Relaxed point defects in BiOS (I4/mmm)

Each is one defect in a periodic cell, named by the atoms that it adds and removes. Nearby atoms may have rearranged, and its site needn't be the most stable one. Unless it was free, the lattice is the bulk crystal's, which may come from another functional.

One Bi vacancy (Bi17O18S18, charge -3), loosely relaxed in r2SCAN+rVV10:
53
Lattice="-5.8726 -5.8726 -7.2889 -5.8726 5.8726 -7.2889 5.8726 -5.8726 -7.2889" pbc="T T T"
O -3.744 -5.875 -18.107
O -5.87 -3.768 -18.138
Bi -7.78 -3.959 -17.012
Bi -3.96 -3.959 -17.014
S -5.869 -5.87 -15.669
S -1.979 -5.871 -15.576
S -9.777 -1.959 -15.6
S -5.87 -1.961 -15.585
S -1.96 -1.958 -15.6
S -1.942 -5.88 -13.516
S -5.87 -1.953 -13.525
S -1.968 -1.975 -13.534
Bi 0.004 -7.92 -12.204
Bi -3.904 -3.908 -12.239
Bi 0.002 -3.83 -12.206
Bi -7.914 -0.001 -12.203
Bi -3.828 -0.001 -12.201
O -1.993 -7.815 -10.959
O 1.999 -7.815 -10.959
O 0.003 -5.876 -10.951
O -1.992 -3.935 -10.96
O 1.998 -3.934 -10.959
O -7.807 -1.996 -10.982
O -3.933 -1.996 -10.983
O -7.805 1.991 -10.983
O -3.935 1.991 -10.983
O -3.932 -5.875 -10.941
O -5.871 -3.929 -10.907
O 0.003 -2.108 -10.853
O -5.87 -0.003 -10.912
O -2.122 -0.001 -10.817
Bi -1.961 -5.874 -9.703
Bi 1.966 -5.874 -9.703
Bi -5.869 -1.966 -9.7
Bi -1.905 -1.918 -9.725
Bi 1.909 -1.918 -9.722
Bi -5.869 1.962 -9.701
S -3.908 -3.914 -8.312
S 0.001 -3.911 -8.298
S 3.911 -3.912 -8.311
S -3.89 -0.001 -8.286
S 0.004 -0.004 -6.316
S -3.9 -3.907 -6.245
S 0.003 -3.936 -6.238
S 3.912 -3.913 -6.244
S -3.925 -0.008 -6.227
S -3.903 3.904 -6.244
Bi -1.965 -1.971 -4.951
Bi -1.965 1.965 -4.951
Bi 1.972 -1.973 -4.949
O -1.937 -0.002 -3.653
O 0.002 -1.948 -3.619
Bi 0.003 -0.003 -2.353

One interstitial Bi atom (Bi19O18S18, charge +1), loosely relaxed in r2SCAN+rVV10:
55
Lattice="-5.8726 -5.8726 -7.2889 -5.8726 5.8726 -7.2889 5.8726 -5.8726 -7.2889" pbc="T T T"
O -5.913 -3.918 -18.269
O -3.946 -5.904 -18.158
Bi -3.965 -3.917 -16.967
S -5.894 -1.94 -15.552
S -1.972 -5.84 -15.547
S -1.972 -1.985 -15.547
S -9.792 -1.942 -15.525
Bi 0.38 -9.789 -14.079
S -1.992 -5.863 -13.487
S -1.992 -1.974 -13.488
S -9.814 -1.926 -13.464
S -5.927 -1.942 -13.491
Bi -3.977 -0.028 -12.154
Bi -3.943 -3.915 -12.115
Bi -0.026 -3.915 -12.078
Bi -7.853 -0.058 -12.134
Bi -0.062 -7.603 -12.024
Bi -0.062 -0.226 -12.028
O 1.928 -7.804 -10.867
O -3.967 -5.895 -10.909
O -1.993 -3.915 -10.898
O -7.829 -1.948 -10.874
O -3.968 -1.935 -10.908
O -5.912 0.026 -10.86
O -7.873 1.957 -10.904
O -3.919 1.958 -10.888
O -2.013 -7.784 -10.81
O -5.906 -3.914 -10.805
O 1.998 -3.913 -10.807
O -2.015 -0.05 -10.807
O -0.003 -5.744 -10.749
O -0.005 -2.081 -10.747
Bi -1.989 -5.906 -9.568
Bi -5.899 -1.855 -9.643
Bi -1.992 -1.931 -9.562
Bi -5.919 1.957 -9.601
Bi -1.977 1.959 -9.636
Bi 1.964 -5.869 -9.531
Bi 1.964 -1.964 -9.528
S -3.853 -3.916 -8.72
S -0.024 -0.016 -8.263
S 0.17 -3.912 -8.172
S 3.834 -3.916 -8.238
S -3.918 -0.012 -8.235
S -2.747 -3.918 -6.981
S 3.566 -3.918 -6.196
S -3.942 -0.034 -6.173
S -0.056 -0.02 -6.203
S 0.081 -3.917 -6.125
Bi 1.898 -1.932 -4.862
Bi -1.979 -1.899 -4.843
Bi -1.973 1.957 -4.804
O -0.041 -1.987 -3.571
O -1.957 -0.007 -3.585
Bi -0.024 -0.103 -2.357

One interstitial Bi atom (Bi19O18S18, charge +3), loosely relaxed in r2SCAN+rVV10:
55
Lattice="-5.8726 -5.8726 -7.2889 -5.8726 5.8726 -7.2889 5.8726 -5.8726 -7.2889" pbc="T T T"
Bi -5.873 -5.871 -18.815
O -5.853 -3.841 -18.008
O -3.882 -5.876 -17.928
Bi -7.877 -3.848 -16.817
Bi -3.852 -3.849 -16.782
S -1.864 -9.829 -15.575
S -1.842 -5.867 -15.563
S -9.792 -1.927 -15.606
S -5.848 -1.894 -15.563
S -1.864 -1.918 -15.572
S -5.605 -5.869 -15.526
Bi -0.023 0.004 -14.469
S -1.921 -5.874 -13.507
S -5.89 -1.885 -13.505
S -1.935 -1.921 -13.495
Bi -7.878 -3.862 -12.277
Bi -3.88 -3.862 -12.252
Bi 0.004 -7.804 -12.128
Bi 0.005 -3.95 -12.127
Bi -7.801 0 -12.106
Bi -3.937 0 -12.137
O -3.859 -5.874 -11.087
O -5.88 -3.855 -11.057
O -1.996 -7.846 -10.874
O 1.975 -7.818 -10.891
O -0.007 -5.876 -10.892
O -1.993 -3.9 -10.877
O 1.974 -3.931 -10.893
O -7.832 -1.951 -10.897
O -3.879 -1.979 -10.908
O -5.859 -0.002 -10.883
O -7.833 1.95 -10.894
O -3.877 1.975 -10.908
O 0.022 -2.032 -10.72
O -2.017 -0.006 -10.69
Bi -5.863 -5.873 -10.174
Bi 1.942 -5.871 -9.675
Bi -1.937 -5.872 -9.641
Bi -5.872 -1.938 -9.646
Bi -5.871 1.931 -9.646
Bi -2.008 -2.03 -9.527
Bi 2.021 -2.031 -9.487
S 0.028 -3.975 -8.275
S -3.921 -3.944 -8.319
S -3.931 0.002 -8.272
S -0.216 -0.004 -6.252
S -4.017 -3.973 -6.244
S -0.015 -3.999 -6.216
S 3.936 -3.962 -6.209
S -4.032 -0.005 -6.217
S -4.018 3.965 -6.243
Bi -2.008 -2.016 -4.994
Bi 1.996 -2.014 -4.97
O -0.006 -2.023 -3.77
O -1.965 -0.004 -3.842

One interstitial Bi atom (Bi19O18S18, charge -1), loosely relaxed in r2SCAN+rVV10:
55
Lattice="-5.8726 -5.8726 -7.2889 -5.8726 5.8726 -7.2889 5.8726 -5.8726 -7.2889" pbc="T T T"
Bi -5.873 -5.839 -18.684
O -3.702 -5.854 -18.066
O -5.761 -3.709 -17.991
Bi -3.876 -7.835 -16.823
Bi -7.91 -3.808 -16.785
Bi -3.85 -3.835 -16.8
S -1.896 -9.818 -16.052
S -5.816 -5.903 -16.014
S -9.781 -1.934 -15.557
S -1.926 -1.858 -15.58
S -1.964 -5.93 -15.54
S -5.843 -1.941 -15.546
Bi -0.499 -11.196 -14.466
S -1.97 -5.936 -13.486
S -9.803 -1.924 -13.493
S -5.843 -1.939 -13.493
S -1.934 -1.818 -13.505
S -5.808 -5.91 -13.041
S -1.916 -9.795 -12.931
Bi -7.894 -3.821 -12.273
Bi -3.908 -7.804 -12.214
Bi -3.865 -3.853 -12.237
Bi -0.014 -7.807 -12.067
Bi 0.005 -3.906 -12.144
Bi -7.818 0.03 -12.146
Bi -3.898 0.051 -12.063
O -5.788 -3.729 -11.053
O -3.721 -5.829 -10.958
O 1.947 -3.898 -10.969
O -7.8 -1.917 -10.99
O 2 -7.809 -10.86
O -0.01 -5.814 -10.888
O -1.962 -3.885 -10.863
O -3.896 -1.957 -10.893
O -5.899 0.044 -10.859
O -7.837 1.984 -10.898
O -1.931 -7.767 -10.763
O -0.004 -2.139 -10.793
O -3.951 1.976 -10.781
O -2.133 -0.065 -10.681
Bi -5.885 -5.83 -10.279
Bi 1.992 -5.82 -9.684
Bi -5.886 -1.953 -9.68
Bi -1.938 -5.833 -9.6
Bi -5.881 1.964 -9.601
Bi -2.002 -1.995 -9.504
S -3.973 -3.913 -8.289
S 0.08 -3.871 -8.255
S -3.892 0.017 -8.258
S -4.015 -3.907 -6.214
S 0.081 -3.876 -6.201
S -3.911 0.013 -6.205
Bi -1.988 -1.981 -4.955
O -2.114 -0.038 -3.787
O -0.029 -2.12 -3.653

One interstitial Bi atom (Bi19O18S18, charge -3), loosely relaxed in r2SCAN+rVV10:
55
Lattice="-5.8726 -5.8726 -7.2889 -5.8726 5.8726 -7.2889 5.8726 -5.8726 -7.2889" pbc="T T T"
Bi -5.811 -5.816 -19.628
O -3.91 -5.877 -18.185
O -5.877 -3.945 -18.17
Bi -3.887 -7.833 -17.026
Bi -3.975 -3.998 -16.866
S -1.83 -1.959 -16.125
S -1.862 -9.786 -15.678
S -1.866 -5.878 -15.682
S -5.914 -1.961 -15.678
S -1.859 -9.786 -13.625
S -1.867 -5.882 -13.629
S -5.909 -1.966 -13.631
S -1.834 -1.958 -13.188
Bi -3.972 -3.999 -12.441
Bi -3.973 0.078 -12.443
Bi -3.89 -7.834 -12.287
Bi 0.065 -3.978 -12.34
Bi -7.868 0.035 -12.247
Bi 0.098 -7.832 -12.137
O -4.1 -1.956 -11.372
O -1.906 -4.124 -11.202
O -1.909 0.199 -11.199
O -3.909 -5.882 -11.122
O -5.875 -3.947 -11.14
O -7.891 -1.957 -11.068
O 0.224 -1.96 -11.098
O -5.877 0.027 -11.141
O -3.907 1.958 -11.121
O -2.018 -7.834 -10.953
O -0.001 -5.847 -10.881
O 1.965 -3.915 -10.895
O -7.787 1.752 -10.82
O 1.774 -7.836 -10.65
Bi -2.002 -1.964 -10.504
Bi -5.774 -1.957 -9.882
Bi -1.995 -5.84 -9.775
Bi -1.998 1.919 -9.774
Bi -5.81 -5.813 -9.678
Bi -5.817 1.898 -9.677
Bi 1.895 -5.791 -9.577
S -3.869 -3.756 -8.91
S -3.877 -0.166 -8.901
S -0.056 -3.882 -8.396
S -0.07 -0.043 -8.398
S -3.926 3.915 -8.392
Bi -2.722 -1.956 -7.354
S -0.062 -3.878 -6.333
S -0.053 -0.036 -6.333
S -3.923 3.911 -6.339
S -3.883 -3.756 -5.828
S -3.868 -0.16 -5.818
Bi -1.995 1.919 -4.955
Bi -2.01 -1.962 -4.243
O 0.223 -1.962 -3.63
O -1.909 0.199 -3.527

One interstitial Bi atom (Bi19O18S18, charge +2, atomic moments summing to 0.8 μB), loosely relaxed in r2SCAN+rVV10:
55
Lattice="-5.8726 -5.8726 -7.2889 -5.8726 5.8726 -7.2889 5.8726 -5.8726 -7.2889" pbc="T T T"
O -3.706 -5.875 -18.006
O -5.859 -3.711 -18.039
Bi -7.922 -3.811 -16.819
Bi -3.812 -3.811 -16.817
S -1.928 -9.801 -15.634
S -5.827 -5.863 -15.635
S -1.936 -5.871 -15.556
S -9.779 -1.942 -15.642
S -5.866 -1.939 -15.566
S -1.929 -1.94 -15.632
Bi -0.009 -0.007 -14.113
S -1.917 -1.929 -13.562
S -1.928 -5.879 -13.504
S -5.876 -1.934 -13.513
Bi -7.828 -3.911 -12.256
Bi -3.918 -3.911 -12.253
Bi 0.007 -7.791 -12.143
Bi 0.005 -3.955 -12.144
Bi -7.792 0 -12.143
Bi -3.95 -0.002 -12.149
Bi 0.001 -0.001 -11.243
O -3.897 -5.873 -11.042
O -5.876 -3.892 -11.015
O -2.003 -7.808 -10.909
O 2.01 -7.801 -10.907
O 0.003 -5.873 -10.902
O -2.002 -3.939 -10.909
O 2.008 -3.945 -10.907
O -7.798 -1.995 -10.926
O -3.933 -2 -10.929
O -5.869 -0.002 -10.877
O -7.798 1.993 -10.928
O -3.932 1.996 -10.93
O 0.012 -2.161 -10.75
O -2.164 -0.004 -10.724
Bi -5.863 -5.875 -9.991
Bi -1.952 -5.874 -9.653
Bi 1.961 -5.874 -9.66
Bi -5.867 -1.956 -9.653
Bi -5.866 1.953 -9.655
Bi -2.052 -2.068 -9.53
Bi 2.059 -2.064 -9.528
S -3.913 -3.928 -8.358
S 0.011 -3.925 -8.279
S -3.904 0.003 -8.271
S -3.991 -3.966 -6.29
S 3.956 -3.956 -6.276
S -3.985 3.953 -6.287
S -0.002 -3.953 -6.226
S -3.954 -0.007 -6.22
S -0.019 -0.007 -6.247
Bi -1.954 -1.963 -4.967
Bi 1.953 -1.963 -4.962
O -1.96 0 -3.757
O -0.003 -1.985 -3.726

One interstitial O atom (Bi18O19S18, charge -2), loosely relaxed in r2SCAN+rVV10:
55
Lattice="-5.8726 -5.8726 -7.2889 -5.8726 5.8726 -7.2889 5.8726 -5.8726 -7.2889" pbc="T T T"
Bi -5.837 -5.847 -19.459
O -3.903 -5.934 -18.196
O -5.929 -3.912 -18.227
Bi -3.901 -7.82 -16.966
Bi -7.812 -3.913 -16.971
Bi -3.908 -3.916 -16.644
S -1.917 -9.786 -15.615
S -1.866 -5.938 -15.613
S -9.782 -1.934 -15.615
S -5.933 -1.89 -15.612
S -1.862 -1.885 -15.612
O -3.892 -3.912 -14.584
S -1.917 -9.791 -13.552
S -1.865 -5.943 -13.556
S -9.78 -1.939 -13.553
S -5.935 -1.894 -13.552
S -1.862 -1.888 -13.554
Bi -3.908 -3.913 -12.524
Bi 0.033 -7.852 -12.172
Bi -3.901 -7.823 -12.199
Bi -7.811 -3.913 -12.196
Bi 0.001 -3.915 -12.199
Bi -7.849 0.022 -12.168
Bi -3.9 -0.006 -12.201
O -3.903 -5.933 -10.971
O -3.903 -1.893 -10.97
O -3.905 1.957 -10.959
O -1.949 -7.828 -10.929
O 1.971 -7.767 -10.911
O 0.016 -5.876 -10.949
O -5.928 -3.914 -10.941
O -1.876 -3.914 -10.936
O 1.968 -3.914 -10.918
O -7.821 -1.956 -10.948
O 0.014 -1.954 -10.949
O -5.86 -0.003 -10.929
O -1.946 -0.001 -10.928
O -7.748 1.96 -10.945
Bi 1.971 -5.88 -9.675
Bi -5.838 -5.847 -9.708
Bi -1.973 -5.849 -9.711
Bi -5.837 -1.982 -9.708
Bi -1.976 -1.981 -9.709
Bi -5.871 1.959 -9.681
S -3.898 -3.91 -8.327
S -0.02 -3.911 -8.325
S -0.059 -0.061 -8.322
S -3.907 -0.017 -8.326
S -3.898 -3.916 -6.262
S -0.018 -3.915 -6.263
S -0.063 -0.067 -6.265
S -3.905 -0.022 -6.263
Bi -1.972 -1.979 -4.88
O -1.949 0 -3.66
O 0.015 -1.952 -3.639

One interstitial O atom (Bi18O19S18, charge -4), loosely relaxed in r2SCAN+rVV10:
55
Lattice="-5.8726 -5.8726 -7.2889 -5.8726 5.8726 -7.2889 5.8726 -5.8726 -7.2889" pbc="T T T"
Bi -5.663 -5.707 -19.345
O -3.85 -5.853 -17.99
O -5.835 -3.917 -17.921
Bi -3.834 -3.919 -16.617
S -1.913 -1.866 -15.74
S -1.915 -5.984 -15.644
S -9.794 -1.819 -15.563
S -1.794 -9.776 -15.47
S -5.883 -5.846 -15.534
S -5.874 -1.986 -15.522
S -1.456 -1.293 -13.844
S -1.602 -6.371 -13.666
O -2.695 -3.785 -13.733
S -9.727 -1.858 -13.508
S -5.855 -1.919 -13.469
S -1.854 -9.771 -13.42
Bi -0.703 -3.802 -12.872
Bi -3.869 0.047 -12.222
Bi 0.172 -7.951 -12.077
Bi -4.068 -3.921 -12.133
Bi -7.884 0.059 -12.127
O -1.9 -3.921 -11.083
O -3.855 -1.834 -11.066
O -3.874 -6.033 -11.031
O -7.933 -1.929 -10.964
O 0.026 -1.919 -10.973
O -1.965 -7.923 -10.899
O 0.043 -5.974 -10.925
O -5.797 0.054 -10.93
O -1.98 0.09 -10.878
O -3.901 1.956 -10.934
O -6.242 -3.921 -10.815
O 2.032 -3.93 -10.848
O -7.778 1.939 -10.75
O 2.033 -7.875 -10.712
Bi -1.96 -5.87 -9.764
Bi -1.964 -1.97 -9.76
Bi 1.897 -5.83 -9.692
Bi 1.882 -2.036 -9.7
Bi -5.82 1.951 -9.666
Bi -5.867 -5.837 -9.644
Bi -5.873 -2.013 -9.646
Bi -1.964 1.955 -9.586
S -3.93 -3.91 -8.925
S -0.117 -3.92 -8.332
S -3.914 -0.143 -8.271
S -0.035 -3.942 -6.275
S -3.902 -0.112 -6.213
S -0.003 -0.079 -6.195
S -3.87 -3.948 -5.91
Bi 1.984 -2.008 -4.94
Bi -2.092 1.942 -4.892
Bi -2.023 -2.039 -4.837
O -2.055 -0.045 -3.699
O 0.054 -2.031 -3.648

One interstitial S atom (Bi18O18S19, charge -2), loosely relaxed in r2SCAN+rVV10:
55
Lattice="-5.8726 -5.8726 -7.2889 -5.8726 5.8726 -7.2889 5.8726 -5.8726 -7.2889" pbc="T T T"
O -3.891 -5.962 -18.177
O -5.917 -3.912 -18.158
Bi -3.909 -3.953 -16.927
S -1.961 -1.992 -16.547
S -1.961 -9.783 -15.57
S -5.855 -5.883 -15.575
S -1.962 -5.942 -15.57
S -5.731 -1.991 -15.556
S -1.961 -3.009 -13.879
S -1.962 -0.991 -13.871
S -1.961 -5.945 -13.514
S -5.69 -1.996 -13.503
Bi -0.033 -7.866 -12.186
Bi -3.909 -3.981 -12.151
Bi -0.013 -3.981 -12.152
Bi -7.833 -3.905 -12.203
Bi -7.832 -0.082 -12.203
Bi -3.909 -0.005 -12.151
Bi -0.012 -0.005 -12.152
O 1.796 -7.867 -10.973
O -7.832 1.745 -11.027
O -1.96 -7.865 -10.867
O -3.877 -5.947 -10.868
O -0.044 -5.946 -10.868
O -5.901 -3.898 -10.886
O 1.981 -3.895 -10.888
O -7.833 -1.993 -10.887
O -3.854 -1.991 -10.923
O -0.068 -1.992 -10.923
O -5.902 -0.089 -10.886
O -3.877 1.962 -10.868
O -1.961 -3.994 -10.788
O -1.961 0.008 -10.788
Bi -1.96 -5.914 -9.602
Bi 1.963 -5.904 -9.637
Bi -5.871 -1.992 -9.631
Bi -1.96 -1.994 -9.62
Bi 1.95 -1.991 -9.632
Bi -5.883 1.919 -9.638
Bi -1.96 1.927 -9.602
S -3.942 -3.971 -8.285
S 0.021 -3.972 -8.284
S -3.942 -0.008 -8.284
S -4.062 3.882 -8.268
S -3.934 -3.974 -6.228
S 0.009 -3.97 -6.227
S 3.913 -3.916 -6.225
S -3.932 -0.018 -6.227
S 0.015 -0.015 -6.227
S -4.103 3.877 -6.214
Bi 1.986 -1.993 -4.898
Bi -1.96 -1.994 -4.678
O 0.156 -1.994 -3.686
O -1.961 0.143 -3.736
Bi -0.012 -0.033 -2.348

One interstitial S atom (Bi18O18S19, charge -4), loosely relaxed in r2SCAN+rVV10:
55
Lattice="-5.8726 -5.8726 -7.2889 -5.8726 5.8726 -7.2889 5.8726 -5.8726 -7.2889" pbc="T T T"
O -3.856 -6.123 -18.143
O -6.083 -3.868 -18.126
Bi -3.894 -3.925 -17.261
S -1.986 -2.003 -16.578
S -1.902 -9.789 -15.58
S -1.927 -5.983 -15.581
S -5.789 -1.971 -15.583
S -1.899 -2.993 -13.911
S -1.882 -0.974 -13.903
S -1.857 -9.784 -13.528
S -1.969 -5.938 -13.528
S -5.7 -1.995 -13.533
Bi -0.061 -7.819 -12.171
Bi -3.898 -3.975 -12.238
Bi -7.85 -3.893 -12.201
Bi -7.81 -0.099 -12.19
Bi -0.008 -3.978 -12.125
Bi -3.896 -0.006 -12.15
Bi -0.007 -0.006 -12.114
O -3.9 -5.955 -10.976
O -5.915 -3.913 -11.003
O -3.838 -1.998 -11.033
O -7.613 1.679 -10.954
O -2.031 -7.843 -10.851
O 1.739 -7.655 -10.927
O -1.959 -3.994 -10.893
O 1.97 -3.882 -10.874
O -7.811 -2.041 -10.865
O -0.076 -2.037 -10.884
O -5.788 -0.126 -10.871
O -3.877 1.943 -10.888
O -0.086 -5.872 -10.837
O -2.025 -0.006 -10.76
Bi 1.952 -5.892 -9.602
Bi -5.784 -5.798 -9.63
Bi -2.048 -5.839 -9.593
Bi -5.789 -2.073 -9.633
Bi -2.021 -2.053 -9.621
Bi 1.962 -2.021 -9.582
Bi -5.865 1.896 -9.609
Bi -1.994 1.935 -9.573
S -3.997 -4.011 -8.509
S -0.065 -3.97 -8.285
S -3.938 -0.093 -8.282
S -0.039 -0.058 -8.311
S -4.071 3.951 -8.271
S -0.003 -0.02 -6.252
S -0.071 -3.967 -6.233
S -3.929 -0.103 -6.23
S -4.09 3.973 -6.221
S -3.907 -3.951 -5.495
Bi 1.982 -2.008 -4.901
Bi -1.924 -1.949 -4.659
O 0.19 -2.029 -3.669
O -2.006 0.178 -3.729

One interstitial S atom (Bi18O18S19, charge +1, atomic moments summing to 0.7 μB), loosely relaxed in r2SCAN+rVV10:
55
Lattice="-5.8726 -5.8726 -7.2889 -5.8726 5.8726 -7.2889 5.8726 -5.8726 -7.2889" pbc="T T T"
Bi -5.829 -5.811 -19.502
O -3.914 -5.882 -18.151
O -5.873 -3.878 -18.201
Bi -3.997 -3.931 -16.951
S -1.982 -6.465 -15.586
S -5.861 -5.88 -15.624
S -5.871 -1.973 -15.603
S -1.982 -1.79 -15.522
S -1.981 -3.908 -14.63
S -1.981 -9.742 -13.561
S -1.982 -6.078 -13.607
S -5.869 -5.852 -13.563
S -1.979 -1.356 -13.553
S -5.86 -1.948 -13.542
Bi 0.01 -7.836 -12.197
Bi -3.988 -3.897 -12.224
Bi 0.025 -3.897 -12.226
Bi -4.002 0.061 -12.215
Bi -7.854 -0.006 -12.126
O -3.937 -5.877 -10.973
O -0.028 -5.877 -10.973
O -5.866 -3.952 -10.968
O 1.903 -3.951 -10.97
O -1.982 -3.935 -10.965
O -3.917 -1.946 -11.012
O -0.043 -1.946 -11.012
O -1.98 0.042 -10.959
O -1.982 -7.847 -10.934
O 1.941 -7.821 -10.904
O -7.854 -2.001 -10.916
O -5.92 -0.01 -10.866
O -7.854 1.979 -10.915
O -3.962 1.994 -10.914
Bi -1.982 -1.95 -9.753
Bi -5.857 -5.864 -9.684
Bi -1.981 -5.865 -9.699
Bi 1.894 -5.863 -9.687
Bi -5.831 -2.016 -9.665
Bi 1.869 -2.016 -9.665
Bi -5.837 1.941 -9.662
Bi -1.981 1.966 -9.669
S -3.905 -3.929 -8.327
S -0.056 -3.932 -8.327
S 3.892 -3.947 -8.31
S -3.972 -0.008 -8.336
S -3.965 3.899 -8.314
S -3.905 -3.897 -6.266
S -0.058 -3.898 -6.265
S -3.965 0.02 -6.274
S -3.977 3.925 -6.253
Bi -1.982 -1.962 -4.887
Bi 1.901 -1.962 -4.907
Bi -1.981 1.953 -4.919
O -0.03 -1.949 -3.614
O -1.98 0.022 -3.649

Bi in place of one O atom (Bi19O17S18, charge +1), loosely relaxed in r2SCAN+rVV10:
54
Lattice="-5.8726 -5.8726 -7.2889 -5.8726 5.8726 -7.2889 5.8726 -5.8726 -7.2889" pbc="T T T"
Bi -5.865 -5.879 -21.075
Bi -5.875 -5.27 -18.305
O -3.652 -5.828 -18.07
Bi -3.622 -3.774 -16.737
S -2.037 -9.699 -15.679
S -5.869 -5.802 -15.582
S -9.773 -1.9 -15.581
S -5.871 -1.948 -15.601
S -1.97 -1.902 -15.585
S -1.976 -5.816 -15.522
S -1.911 -9.809 -13.618
S -1.959 -5.875 -13.472
S -5.872 -1.967 -13.541
S -9.749 -1.946 -13.523
S -1.989 -1.948 -13.526
Bi -3.949 -7.764 -12.216
Bi -7.812 -3.924 -12.222
Bi -3.931 -3.922 -12.222
Bi 0.002 -3.902 -12.15
Bi -3.961 0.001 -12.151
Bi -0.001 -7.876 -12.129
Bi -7.779 0.001 -12.149
O -5.871 -3.884 -10.965
O -7.775 -1.968 -10.963
O -3.968 -1.969 -10.963
O -1.987 -7.795 -10.872
O 1.987 -7.802 -10.874
O -3.903 -5.855 -10.945
O 0.001 -5.851 -10.907
O -1.986 -3.909 -10.929
O 1.99 -3.91 -10.929
O 0 -2.067 -10.867
O -5.87 0.032 -10.851
O -7.757 2.032 -10.888
O -3.982 2.032 -10.89
O -2.214 0.037 -10.784
Bi -5.872 -5.812 -9.822
Bi -1.921 -5.823 -9.658
Bi 1.923 -5.828 -9.661
Bi -5.872 -1.961 -9.662
Bi -1.937 -1.958 -9.644
Bi 1.938 -1.956 -9.645
Bi -5.868 1.973 -9.631
Bi -2.24 2.112 -9.452
S -3.837 -3.824 -8.394
S 0.004 -3.844 -8.28
S -3.893 0.057 -8.235
S -3.955 -3.932 -6.331
S 0.002 -3.888 -6.226
S -3.907 0.004 -6.184
S -0.001 -0.054 -6.124
Bi -1.924 -1.894 -4.926
O -1.968 0.016 -3.659
O 0.003 -1.923 -3.621

Bi in place of one O atom (Bi19O17S18, charge +3), loosely relaxed in r2SCAN+rVV10:
54
Lattice="-5.8726 -5.8726 -7.2889 -5.8726 5.8726 -7.2889 5.8726 -5.8726 -7.2889" pbc="T T T"
O -3.976 -5.814 -18.27
Bi -7.479 -3.923 -18.009
Bi -3.908 -7.823 -16.971
Bi -3.731 -3.914 -16.91
S -1.955 -9.786 -15.754
S -1.902 -5.744 -15.683
S -1.913 -2.084 -15.681
S -5.823 -5.855 -15.577
S -9.713 -1.951 -15.584
S -5.827 -1.971 -15.571
S -1.934 -5.847 -13.637
S -1.936 -1.99 -13.635
S -9.804 -1.903 -13.526
S -5.923 -1.927 -13.503
Bi 0.074 -7.586 -12.456
Bi 0.083 -0.227 -12.444
Bi -3.962 -0.053 -12.364
Bi -0.007 -3.908 -12.253
Bi -3.951 -3.916 -12.235
Bi -7.82 0.04 -12.227
O -3.756 1.961 -11.151
O -1.985 -7.625 -11.142
O -2.003 -0.216 -11.13
O 1.892 -7.894 -10.981
O -3.953 -5.815 -10.982
O 0.049 -5.841 -11.029
O -1.947 -3.916 -11.012
O -3.96 -2.023 -10.984
O 0.048 -1.984 -11.021
O -5.813 0.025 -10.98
O -5.88 -3.92 -10.885
O 1.945 -3.916 -10.887
O -7.806 -1.903 -10.934
O -7.77 1.956 -10.914
Bi -1.967 -5.831 -9.762
Bi -1.971 -2.003 -9.755
Bi -5.775 1.956 -9.757
Bi -5.856 -5.876 -9.692
Bi 1.964 -5.885 -9.686
Bi -5.854 -1.96 -9.688
S -3.927 -3.918 -8.362
S 0.059 -3.912 -8.377
S -3.842 -0.003 -8.291
Bi -1.972 1.968 -7.924
S 3.842 -3.924 -6.409
S -3.946 -3.919 -6.301
S -0.027 -3.915 -6.317
S -3.923 -0.052 -6.228
S -0.062 -0.033 -6.222
Bi 1.909 -1.91 -5.076
Bi -1.951 -1.999 -4.942
Bi -1.957 1.957 -4.719
O 0.057 -1.984 -3.695
O -1.937 -0.056 -3.646

Bi in place of one O atom (Bi19O17S18, charge -1), loosely relaxed in r2SCAN+rVV10:
54
Lattice="-5.8726 -5.8726 -7.2889 -5.8726 5.8726 -7.2889 5.8726 -5.8726 -7.2889" pbc="T T T"
O -3.871 -5.897 -18.315
Bi -6.839 -3.933 -18.194
Bi -3.886 -7.841 -16.985
Bi -3.924 -3.91 -17.04
S -2.006 -5.865 -15.676
S -2.009 -1.961 -15.676
S -9.81 -1.924 -15.636
S -5.901 -5.798 -15.54
S -5.89 -2.011 -15.539
S -1.846 -9.785 -13.593
S -2.046 -5.834 -13.629
S -9.637 -2.005 -13.589
S -2.037 -2.001 -13.628
S -5.794 -5.917 -13.468
S -5.785 -1.922 -13.469
Bi 0.062 -7.555 -12.495
Bi 0.085 -0.287 -12.5
Bi 0.007 -3.919 -12.26
Bi -3.974 -3.918 -12.242
Bi -7.789 0.017 -12.229
Bi -3.896 0.032 -12.177
Bi -7.774 -3.919 -12.112
O -1.987 -7.524 -11.082
O -2.002 -0.315 -11.08
O 2.005 -7.807 -11.016
O 0.042 -5.801 -11.016
O -1.945 -3.917 -11.025
O 1.974 -3.914 -10.98
O 0.041 -2.032 -11.018
O -7.832 -1.937 -10.96
O -7.782 1.956 -11.011
O -4.053 1.957 -11.003
O -3.991 -5.822 -10.912
O -5.881 -3.919 -10.894
O -3.995 -2.015 -10.914
O -5.892 -0.038 -10.89
Bi 1.987 -5.861 -9.695
Bi -1.983 -5.821 -9.748
Bi -1.987 -2.011 -9.747
Bi -5.879 1.957 -9.73
Bi -5.917 -1.995 -9.647
S 3.784 -3.906 -8.476
S 0.063 -3.91 -8.403
S -3.979 -3.913 -8.307
S -3.933 -0.021 -8.333
Bi -1.989 1.969 -8.245
S 0.018 -3.917 -6.346
S -3.761 0.035 -6.281
S -3.96 -3.92 -6.246
Bi -1.919 -1.972 -4.94
Bi 1.981 -1.996 -4.889
O -1.961 -0.019 -3.668
O -0.02 -1.921 -3.601
Bi -0.043 0.034 -2.358
